Relaxed structures from a DFT study of CF2 adsorbed on chlorinated monoclinic HfO2(-111), with 2.3 terminal Cl and 6.9 bridging Cl per nm²

They can include metastable forms and reference structures, such as a clean host or a free molecule. Learned potentials proposed many of the starting structures, and made any amorphous part.

A slab (CCl24F2Hf36O60), relaxed in r2SCAN+rVV10 with the first 42 atoms held:
123
Lattice="11.8704 0 0 -4.9449 11.0328 0 0 0 28" pbc="T T F"
Cl 4.511 2.11 5
Cl -1.092 5.788 5.001
Cl 5.171 9.465 5
Cl -0.351 2.509 5.469
Cl 5.913 6.187 5.468
Cl 0.31 9.863 5.469
Cl 7.944 3.608 5.684
Cl 2.34 7.286 5.684
Cl -3.265 10.963 5.684
Cl 7.888 0.628 5.99
Cl 2.283 4.305 5.99
Cl -3.322 7.982 5.99
O 10.39 0.469 7.192
Hf 9.594 2.335 7.177
O 4.785 4.146 7.191
Hf 3.989 6.012 7.177
O -0.821 7.824 7.192
Hf -1.616 9.69 7.177
Hf 3.752 2.41 7.281
Hf -1.853 6.087 7.281
Hf 4.412 9.765 7.281
O 4.139 0.48 7.472
O -1.466 4.158 7.473
O 4.799 7.835 7.473
Hf 6.124 0.074 7.667
Hf 0.519 3.752 7.667
Hf 6.784 7.429 7.666
O 1.78 2.051 7.759
O 8.045 5.729 7.76
O 2.44 9.406 7.759
Hf 0.452 0.42 7.875
Hf 6.717 4.098 7.874
Hf 1.112 7.775 7.874
O 5.896 2.092 8.122
O 0.29 5.77 8.122
O 6.556 9.447 8.122
O -0.585 2.196 8.509
O 5.681 5.873 8.509
O 0.076 9.551 8.509
O 8.383 2.891 8.671
O 2.777 6.569 8.671
O -2.828 10.246 8.671
O 3.76 2.922 9.388
O -1.845 6.598 9.386
O 4.421 10.276 9.39
O 6.626 0.19 9.748
O 1.017 3.867 9.747
O 7.283 7.545 9.748
O 0.228 0.29 9.985
O 6.495 3.967 9.986
O 0.889 7.645 9.985
Hf 5.439 2.034 10.284
Hf -0.166 5.709 10.282
Hf 6.1 9.386 10.281
O 4.194 0.409 10.446
O -1.416 4.086 10.449
O 4.853 7.764 10.45
Hf -0.274 2.315 10.623
Hf 5.99 5.996 10.63
Hf 0.388 9.67 10.624
Hf 8.527 3.477 10.668
Hf 2.922 7.156 10.669
Hf -2.68 10.837 10.663
O 9.671 1.689 10.832
O 4.067 5.37 10.831
O -1.537 9.047 10.83
Hf 8.427 0.059 10.981
Hf 2.824 3.74 10.98
Hf -2.78 7.416 10.977
O 1.754 1.823 11.292
O 8.015 5.498 11.299
O 2.416 9.175 11.296
O 7.237 1.906 11.519
O 1.635 5.588 11.509
O -3.969 9.268 11.507
O 4.497 2.843 11.884
O -1.111 6.515 11.88
O 5.155 10.188 11.887
O -0.126 2.906 12.641
O 0.541 10.264 12.643
O 6.131 6.585 12.658
O -2.356 10.95 12.744
O 8.843 3.582 12.752
O 3.245 7.268 12.754
O 2.371 3.68 13.143
O -3.231 7.359 13.137
O 3.036 11.029 13.148
Hf 1.549 1.682 13.41
Hf 7.806 5.359 13.414
Hf 2.208 9.028 13.416
O 0.211 0.067 13.489
O 6.473 3.735 13.513
O 0.86 7.416 13.492
Hf 7.732 2.02 13.571
Hf 2.123 5.702 13.567
Hf -3.47 9.383 13.552
O 9.715 1.616 13.821
O 4.11 5.301 13.816
O -1.489 8.98 13.807
Hf 4.5 3.372 13.994
Hf -1.11 7.047 13.985
Hf 5.166 10.717 13.979
O 3.464 1.633 14.12
Hf -1.358 3.444 14.135
O -2.152 5.307 14.115
Hf -0.691 10.802 14.137
Hf 4.907 7.12 14.173
O 4.116 8.983 14.151
Cl 0.364 5.134 15.249
Cl 6.671 8.828 15.225
Cl 5.99 1.464 15.267
Cl 0.316 2.165 15.603
Cl 6.591 5.852 15.617
Cl 0.973 9.522 15.608
Cl 8.592 3.253 15.817
Cl 2.911 6.905 15.776
Cl -2.618 10.617 15.807
Cl 3.802 3.665 16.297
Cl -1.814 7.343 16.286
Cl 4.483 11.023 16.307
C 4.944 8.396 17.794
F 3.856 8.508 18.498
F 5.883 8.923 18.528

A slab (CCl24F2Hf36O60), relaxed in r2SCAN+rVV10 with the first 42 atoms held:
123
Lattice="11.8704 0 0 -4.9449 11.0328 0 0 0 28" pbc="T T F"
Cl 4.511 2.11 5
Cl -1.092 5.788 5.001
Cl 5.171 9.465 5
Cl -0.351 2.509 5.469
Cl 5.913 6.187 5.468
Cl 0.31 9.863 5.469
Cl 7.944 3.608 5.684
Cl 2.34 7.286 5.684
Cl -3.265 10.963 5.684
Cl 7.888 0.628 5.99
Cl 2.283 4.305 5.99
Cl -3.322 7.982 5.99
O 10.39 0.469 7.192
Hf 9.594 2.335 7.177
O 4.785 4.146 7.191
Hf 3.989 6.012 7.177
O -0.821 7.824 7.192
Hf -1.616 9.69 7.177
Hf 3.752 2.41 7.281
Hf -1.853 6.087 7.281
Hf 4.412 9.765 7.281
O 4.139 0.48 7.472
O -1.466 4.158 7.473
O 4.799 7.835 7.473
Hf 6.124 0.074 7.667
Hf 0.519 3.752 7.667
Hf 6.784 7.429 7.666
O 1.78 2.051 7.759
O 8.045 5.729 7.76
O 2.44 9.406 7.759
Hf 0.452 0.42 7.875
Hf 6.717 4.098 7.874
Hf 1.112 7.775 7.874
O 5.896 2.092 8.122
O 0.29 5.77 8.122
O 6.556 9.447 8.122
O -0.585 2.196 8.509
O 5.681 5.873 8.509
O 0.076 9.551 8.509
O 8.383 2.891 8.671
O 2.777 6.569 8.671
O -2.828 10.246 8.671
O 3.758 2.919 9.4
O -1.843 6.599 9.383
O 4.416 10.273 9.385
O 1.02 3.866 9.75
O 7.279 7.55 9.744
O 6.625 0.181 9.754
O 0.234 0.296 9.983
O 6.493 3.967 9.982
O 0.892 7.641 9.987
Hf 5.431 2.039 10.302
Hf -0.164 5.708 10.284
Hf 6.096 9.391 10.276
O 4.195 0.409 10.463
O -1.413 4.089 10.453
O 4.851 7.765 10.457
Hf -0.271 2.318 10.623
Hf 5.99 5.992 10.615
Hf 0.394 9.664 10.623
Hf 8.528 3.478 10.655
Hf 2.923 7.145 10.675
Hf -2.681 10.836 10.664
O 9.67 1.694 10.815
O 4.067 5.366 10.843
O -1.537 9.052 10.822
Hf 8.427 0.062 10.981
Hf 2.837 3.733 11.006
Hf -2.78 7.425 10.97
O 1.758 1.824 11.309
O 8.013 5.508 11.272
O 2.425 9.152 11.313
O 7.239 1.912 11.513
O 1.63 5.576 11.527
O -3.974 9.271 11.507
O 4.521 2.864 11.91
O -1.117 6.523 11.878
O 5.164 10.22 11.87
O -0.112 2.918 12.644
O 0.543 10.235 12.638
O 8.829 3.592 12.736
O 6.095 6.54 12.651
O -2.369 10.948 12.75
O 3.258 7.206 12.767
O -3.258 7.365 13.124
O 3.017 11.023 13.135
O 2.389 3.689 13.167
Hf 1.549 1.684 13.418
Hf 7.813 5.357 13.381
Hf 2.214 9.011 13.429
O 0.207 0.074 13.47
O 6.463 3.744 13.547
O 0.859 7.403 13.492
Hf 7.718 2.021 13.559
Hf 2.117 5.699 13.588
Hf -3.494 9.385 13.562
O 9.699 1.628 13.757
O -1.516 8.974 13.791
Hf -1.115 7.049 13.982
O 4.164 8.974 14.032
Hf 5.157 10.738 13.965
O 3.479 1.631 14.116
Hf -1.376 3.446 14.116
Hf 4.516 3.371 14.116
O -2.149 5.313 14.103
O 4.078 5.292 14.073
Hf -0.698 10.789 14.111
Hf 4.93 7.12 14.171
Cl 5.987 1.391 15.228
Cl 0.357 5.131 15.263
Cl 6.616 8.924 15.291
Cl 0.17 2.096 15.601
Cl 6.814 6.011 15.558
Cl 0.903 9.496 15.602
Cl 8.576 3.241 15.798
Cl 2.91 7.093 15.8
Cl -2.633 10.638 15.792
Cl 4.274 11.002 16.22
Cl -1.808 7.357 16.283
Cl 2.911 3.354 16.433
C 4.827 3.867 16.459
F 4.764 5.061 17.057
F 5.388 3.065 17.367

A slab (CCl24F2Hf36O60), relaxed in r2SCAN+rVV10 with the first 42 atoms held:
123
Lattice="11.8704 0 0 -4.9449 11.0328 0 0 0 28" pbc="T T F"
Cl 4.511 2.11 5
Cl -1.092 5.788 5.001
Cl 5.171 9.465 5
Cl -0.351 2.509 5.469
Cl 5.913 6.187 5.468
Cl 0.31 9.863 5.469
Cl 7.944 3.608 5.684
Cl 2.34 7.286 5.684
Cl -3.265 10.963 5.684
Cl 7.888 0.628 5.99
Cl 2.283 4.305 5.99
Cl -3.322 7.982 5.99
O 10.39 0.469 7.192
Hf 9.594 2.335 7.177
O 4.785 4.146 7.191
Hf 3.989 6.012 7.177
O -0.821 7.824 7.192
Hf -1.616 9.69 7.177
Hf 3.752 2.41 7.281
Hf -1.853 6.087 7.281
Hf 4.412 9.765 7.281
O 4.139 0.48 7.472
O -1.466 4.158 7.473
O 4.799 7.835 7.473
Hf 6.124 0.074 7.667
Hf 0.519 3.752 7.667
Hf 6.784 7.429 7.666
O 1.78 2.051 7.759
O 8.045 5.729 7.76
O 2.44 9.406 7.759
Hf 0.452 0.42 7.875
Hf 6.717 4.098 7.874
Hf 1.112 7.775 7.874
O 5.896 2.092 8.122
O 0.29 5.77 8.122
O 6.556 9.447 8.122
O -0.585 2.196 8.509
O 5.681 5.873 8.509
O 0.076 9.551 8.509
O 8.383 2.891 8.671
O 2.777 6.569 8.671
O -2.828 10.246 8.671
O 3.762 2.923 9.391
O -1.841 6.596 9.387
O 4.418 10.283 9.376
O 7.278 7.54 9.741
O 6.625 0.194 9.752
O 1.024 3.869 9.75
O 0.226 0.295 9.982
O 6.497 3.973 9.984
O 0.89 7.646 9.99
Hf 5.445 2.036 10.277
Hf -0.161 5.714 10.289
Hf 6.095 9.386 10.27
O 4.206 0.411 10.441
O -1.406 4.089 10.449
O 4.845 7.763 10.44
Hf -0.267 2.313 10.633
Hf 5.988 5.996 10.621
Hf 8.537 3.488 10.658
Hf 2.919 7.157 10.669
Hf 0.378 9.681 10.659
Hf -2.676 10.852 10.653
O 9.675 1.694 10.838
O 4.065 5.37 10.837
O -1.536 9.043 10.845
Hf 8.427 0.062 10.966
Hf 2.82 3.734 10.986
Hf -2.778 7.418 10.969
O 1.762 1.823 11.296
O 8.02 5.507 11.292
O 2.398 9.184 11.3
O 7.245 1.925 11.505
O 1.633 5.584 11.526
O -3.971 9.266 11.468
O 4.504 2.836 11.887
O -1.098 6.53 11.892
O 5.124 10.165 11.865
O -0.107 2.917 12.649
O 6.151 6.608 12.644
O 8.868 3.613 12.743
O 0.479 10.202 12.732
O -2.312 10.921 12.691
O 3.23 7.268 12.758
O 7.979 0.01 13.13
O -3.202 7.387 13.128
O 2.388 3.666 13.153
O 0.15 0.086 13.345
Hf 1.559 1.634 13.426
Hf 7.824 5.377 13.404
Hf 2.192 9.043 13.414
Hf 7.748 2.043 13.538
O 6.487 3.768 13.495
O 0.855 7.409 13.546
Hf -3.506 9.431 13.499
Hf 2.13 5.693 13.572
O 9.719 1.637 13.806
O 4.121 5.301 13.814
Hf 4.511 3.366 13.968
Hf -1.119 7.064 14.017
Hf 5.147 10.735 13.957
Hf -1.341 3.453 14.133
O -2.137 5.326 14.135
Hf 4.911 7.13 14.14
O -1.592 8.995 14.111
O 4.125 8.985 14.129
O 3.467 1.628 14.158
Hf -0.756 10.791 14.303
F -2.923 10.846 15.012
Cl 6.04 1.469 15.201
Cl 0.407 5.093 15.262
Cl 6.698 8.902 15.262
Cl 0.306 2.105 15.607
Cl 6.611 5.9 15.604
Cl 1.114 9.497 15.65
Cl 8.598 3.276 15.807
Cl 3.02 6.89 15.838
Cl 3.861 3.631 16.31
Cl 4.451 11.03 16.275
Cl -1.681 7.23 16.402
C -1.004 11.025 16.811
F 4.801 0.547 17.592
Cl -2.249 10.369 17.726

A slab (CCl24F2Hf36O60), relaxed in r2SCAN+rVV10 with the first 42 atoms held:
123
Lattice="11.8704 0 0 -4.9449 11.0328 0 0 0 28" pbc="T T F"
Cl 4.511 2.11 5
Cl -1.092 5.788 5.001
Cl 5.171 9.465 5
Cl -0.351 2.509 5.469
Cl 5.913 6.187 5.468
Cl 0.31 9.863 5.469
Cl 7.944 3.608 5.684
Cl 2.34 7.286 5.684
Cl -3.265 10.963 5.684
Cl 7.888 0.628 5.99
Cl 2.283 4.305 5.99
Cl -3.322 7.982 5.99
O 10.39 0.469 7.192
Hf 9.594 2.335 7.177
O 4.785 4.146 7.191
Hf 3.989 6.012 7.177
O -0.821 7.824 7.192
Hf -1.616 9.69 7.177
Hf 3.752 2.41 7.281
Hf -1.853 6.087 7.281
Hf 4.412 9.765 7.281
O 4.139 0.48 7.472
O -1.466 4.158 7.473
O 4.799 7.835 7.473
Hf 6.124 0.074 7.667
Hf 0.519 3.752 7.667
Hf 6.784 7.429 7.666
O 1.78 2.051 7.759
O 8.045 5.729 7.76
O 2.44 9.406 7.759
Hf 0.452 0.42 7.875
Hf 6.717 4.098 7.874
Hf 1.112 7.775 7.874
O 5.896 2.092 8.122
O 0.29 5.77 8.122
O 6.556 9.447 8.122
O -0.585 2.196 8.509
O 5.681 5.873 8.509
O 0.076 9.551 8.509
O 8.383 2.891 8.671
O 2.777 6.569 8.671
O -2.828 10.246 8.671
O 3.761 2.927 9.393
O -1.845 6.598 9.387
O 4.423 10.278 9.377
O 6.622 0.196 9.746
O 1.025 3.863 9.749
O 7.282 7.545 9.745
O 0.235 0.294 9.986
O 6.493 3.97 9.984
O 0.888 7.641 9.99
Hf 5.438 2.03 10.285
Hf -0.163 5.711 10.282
Hf 6.102 9.389 10.276
O 4.185 0.412 10.429
O -1.407 4.089 10.45
O 4.85 7.765 10.451
Hf -0.267 2.314 10.628
Hf 5.989 5.992 10.619
Hf 0.381 9.681 10.64
Hf 8.532 3.486 10.657
Hf 2.92 7.154 10.666
Hf -2.678 10.835 10.679
O 9.675 1.698 10.828
O 4.065 5.364 10.836
O -1.542 9.046 10.852
Hf 8.428 0.068 10.962
Hf 2.827 3.731 10.989
Hf -2.784 7.418 10.973
O 1.766 1.813 11.311
O 8.017 5.504 11.296
O 2.417 9.178 11.28
O 7.242 1.923 11.498
O 1.626 5.572 11.528
O -3.974 9.267 11.509
O 4.492 2.824 11.899
O -1.104 6.526 11.882
O 5.163 10.21 11.863
O -0.106 2.905 12.643
O 6.14 6.578 12.642
O 0.509 10.273 12.631
O 8.848 3.594 12.738
O 3.223 7.247 12.742
O -2.338 10.935 12.782
O 7.987 0.015 13.109
O -3.211 7.373 13.137
O 2.388 3.659 13.172
Hf 1.577 1.663 13.429
Hf 7.807 5.356 13.412
Hf 2.19 9.053 13.389
O 0.205 0.069 13.482
Hf 7.748 2.028 13.539
O 6.47 3.736 13.509
O 0.851 7.425 13.526
Hf 2.114 5.702 13.57
Hf -3.47 9.391 13.559
O 9.725 1.629 13.809
O 4.09 5.298 13.846
Hf 4.499 3.361 14.005
Hf -1.114 7.043 13.981
O -1.489 8.989 13.974
Hf 5.16 10.726 13.957
Hf -1.345 3.448 14.126
O -2.142 5.306 14.094
Hf 4.893 7.126 14.118
O 4.121 8.991 14.055
O 3.487 1.6 14.222
Hf -0.639 10.771 14.286
F 1.108 9.674 15.001
Cl 6.604 8.792 15.207
Cl 6.107 1.454 15.276
Cl 0.374 5.153 15.27
Cl 0.307 2.187 15.607
Cl 6.571 5.847 15.6
Cl 8.622 3.284 15.813
Cl 2.917 7.044 15.785
Cl -2.907 10.595 15.814
Cl 3.857 3.717 16.32
Cl -1.874 7.254 16.303
Cl 4.422 10.991 16.264
C -0.533 10.824 16.715
F 4.072 0.828 17.411
Cl 0.004 9.598 17.736
